Relaxed surfaces of Ta2B2Al (Pmmn)

Miller indices refer to the conventional cell with roughly a = 3.3 Å, b = 3.1 Å, c = 11.5 Å. A slab's termination, or an adsorbate's site, needn't be the most stable one. Unless it was free, the lattice is the bulk crystal's, which may come from another functional.

A (001) slab (2 Al, 4 B and 4 Ta atoms), relaxed in RPBE:
10
Lattice="3.1655 0 0 0 3.3078 0 0 0 25.1773" pbc="T T F"
Al 0.791 2.481 7.528
Ta 2.374 0.827 9.115
B 0.791 2.481 9.907
B 2.374 2.481 10.912
Ta 0.791 0.827 11.673
Ta 2.374 2.481 13.505
B 0.791 0.827 14.266
B 2.374 0.827 15.271
Ta 0.791 2.481 16.062
Al 2.374 0.827 17.649

A (001) slab with CO added as an adsorbate (8 Al, 16 B, 1 C, 1 O and 16 Ta atoms), relaxed in RPBE with the first 20 atoms held:
42
Lattice="0 6.6155 0 -6.3309 -3.3078 0 0 0 25.1773" pbc="T T F"
Al -5.54 -0.827 6.278
Al -2.374 -0.827 6.278
Al -5.54 2.481 6.278
Al -2.374 2.481 6.278
Ta -3.957 0.827 7.865
Ta -0.791 0.827 7.865
Ta -3.957 4.135 7.865
Ta -0.791 4.135 7.865
B -5.54 -0.827 8.657
B -2.374 -0.827 8.657
B -5.54 2.481 8.657
B -2.374 2.481 8.657
B -3.957 -0.827 9.662
B -3.957 2.481 9.662
B -0.791 2.481 9.662
B -0.791 5.789 9.662
Ta -5.54 -2.481 10.423
Ta -5.54 0.827 10.423
Ta -2.374 0.827 10.423
Ta -2.374 4.135 10.423
Ta -3.958 -0.829 12.256
Ta -3.951 2.479 12.255
Ta -0.804 2.48 12.263
Ta -0.795 5.795 12.254
B -5.542 -2.485 13.006
B -5.54 0.83 12.996
B -2.374 0.841 13.032
B -2.374 4.132 13.024
B -3.957 0.827 14.008
B -0.791 0.812 14.028
B -3.949 4.135 14.013
B -0.791 4.162 14
Ta -5.569 -0.821 14.775
Ta -2.39 -0.82 14.807
Ta -5.496 2.467 14.811
Ta -2.31 2.511 14.961
Al -3.974 0.738 16.374
Al -3.991 4.227 16.375
Al -0.741 0.587 16.533
Al -0.786 4.401 16.531
C -1.308 2.423 16.917
O -1.02 3.281 17.939

A (001) slab with CO added as an adsorbate (8 Al, 16 B, 1 C, 1 O and 16 Ta atoms), relaxed in RPBE with the first 20 atoms held:
42
Lattice="0 6.6155 0 -6.3309 -3.3078 0 0 0 25.1773" pbc="T T F"
Al -5.54 -0.827 6.278
Al -2.374 -0.827 6.278
Al -5.54 2.481 6.278
Al -2.374 2.481 6.278
Ta -3.957 0.827 7.865
Ta -0.791 0.827 7.865
Ta -3.957 4.135 7.865
Ta -0.791 4.135 7.865
B -5.54 -0.827 8.657
B -2.374 -0.827 8.657
B -5.54 2.481 8.657
B -2.374 2.481 8.657
B -3.957 -0.827 9.662
B -3.957 2.481 9.662
B -0.791 2.481 9.662
B -0.791 5.789 9.662
Ta -5.54 -2.481 10.423
Ta -5.54 0.827 10.423
Ta -2.374 0.827 10.423
Ta -2.374 4.135 10.423
Ta -3.957 -0.824 12.253
Ta -3.957 2.478 12.252
Ta -0.791 2.481 12.257
Ta -0.792 5.788 12.257
B -5.541 -2.481 13.014
B -5.54 0.827 13.019
B -2.375 0.828 13.019
B -2.374 4.134 13.014
B -3.958 0.827 14.015
B -0.798 0.827 14.017
B -3.957 4.135 14.001
B -0.786 4.134 14.019
Ta -5.528 -0.834 14.821
Ta -2.387 -0.834 14.821
Ta -5.529 2.488 14.82
Ta -2.386 2.488 14.821
Al -3.96 0.827 16.401
Al -0.763 0.827 16.398
Al -0.821 4.134 16.397
Al -3.957 4.134 16.493
C -3.984 4.143 18.513
O -3.991 4.149 19.674
